Relaxed structures: Pnma TiSi(001) on P21/c HfO2(10-1)

3 cells of TiSi(001) on 2 of HfO2(10-1), with [100] along [101]; the film is strained by +3.1% and −5.0% in the plane and +0.8% along its normal. The learned potential PET-MAD placed the film on the substrate, for up to three pairs of terminations. DFT then relaxed up to 6 Å on each side of the interface, with the rest of the substrate held and the rest of the film rigid, and the same atoms of each slab alone.

The strained slab of Pnma TiSi(001) alone (30 Si and 30 Ti atoms), relaxed in r2SCAN+rVV10:
60
Lattice="0 6.7011 0 -10.3409 0 0 0 0 25.6" pbc="T T F"
Si -10.05 2.606 7.193
Si -6.603 2.606 7.193
Si -3.156 2.606 7.193
Ti -8.326 4.358 7.336
Ti -4.88 4.358 7.336
Ti -1.433 4.358 7.336
Si -10.05 6.065 8.132
Si -6.603 6.065 8.132
Si -3.156 6.065 8.132
Ti -8.326 1.281 8.467
Ti -4.88 1.281 8.467
Ti -1.433 1.281 8.467
Ti -10.05 3.629 9.665
Ti -6.603 3.629 9.665
Ti -3.156 3.629 9.665
Si -8.326 5.498 9.741
Si -4.88 5.498 9.741
Si -1.433 5.498 9.741
Si -8.326 2.145 10.833
Si -4.88 2.145 10.833
Si -1.433 2.145 10.833
Ti -10.05 0.268 10.881
Ti -6.603 0.268 10.881
Ti -3.156 0.268 10.881
Ti -8.326 4.615 12.165
Ti -4.88 4.615 12.165
Ti -1.432 4.615 12.165
Si -10.05 2.752 12.285
Si -6.603 2.752 12.285
Si -3.156 2.752 12.285
Si -10.05 6.103 13.315
Si -6.603 6.103 13.315
Si -3.156 6.103 13.315
Ti -8.326 1.271 13.428
Ti -4.88 1.271 13.428
Ti -1.433 1.271 13.428
Ti -10.05 3.637 14.691
Ti -6.603 3.637 14.691
Ti -3.156 3.637 14.691
Si -8.326 5.496 14.766
Si -4.879 5.496 14.766
Si -1.432 5.496 14.766
Si -8.327 2.163 15.84
Si -4.88 2.163 15.84
Si -1.433 2.163 15.84
Ti -10.051 0.285 15.9
Ti -6.604 0.285 15.9
Ti -3.157 0.285 15.9
Ti -8.328 4.631 17.136
Ti -4.881 4.631 17.136
Ti -1.434 4.631 17.136
Si -10.051 2.754 17.434
Si -6.604 2.754 17.434
Si -3.157 2.754 17.434
Ti -8.328 1.043 18.236
Ti -4.881 1.043 18.236
Ti -1.434 1.043 18.236
Si -10.051 5.992 18.343
Si -6.604 5.992 18.343
Si -3.157 5.992 18.343
